Relaxed crystal structures

Ce3Pt4 (R-3), no spin, relaxed in r2SCAN:
{"group": "R-3", "cell": {"a": 13.548, "c": 5.673}, "sites": [["Ce", "18f", 0.043, 0.2107, 0.2388], ["Pt", "3a", 0, 0, 0], ["Pt", "3b", 0, 0, 0.5], ["Pt", "18f", 0.0562, 0.2763, 0.7193]]}

Ca3Tl4 (R-3), relaxed in r2SCAN:
{"group": "R-3", "cell": {"a": 14.476, "c": 6.646}, "sites": [["Ca", "18f", 0.0474, 0.2275, 0.1973], ["Tl", "3a", 0, 0, 0], ["Tl", "3b", 0, 0, 0.5], ["Tl", "18f", 0.0525, 0.2532, 0.6891]]}

Pr3Pt4 (R-3), relaxed in r2SCAN:
{"group": "R-3", "cell": {"a": 13.781, "c": 5.826}, "sites": [["Pr", "18f", 0.0435, 0.2089, 0.24], ["Pt", "3a", 0, 0, 0], ["Pt", "3b", 0, 0, 0.5], ["Pt", "18f", 0.0542, 0.4451, 0.3882]]}
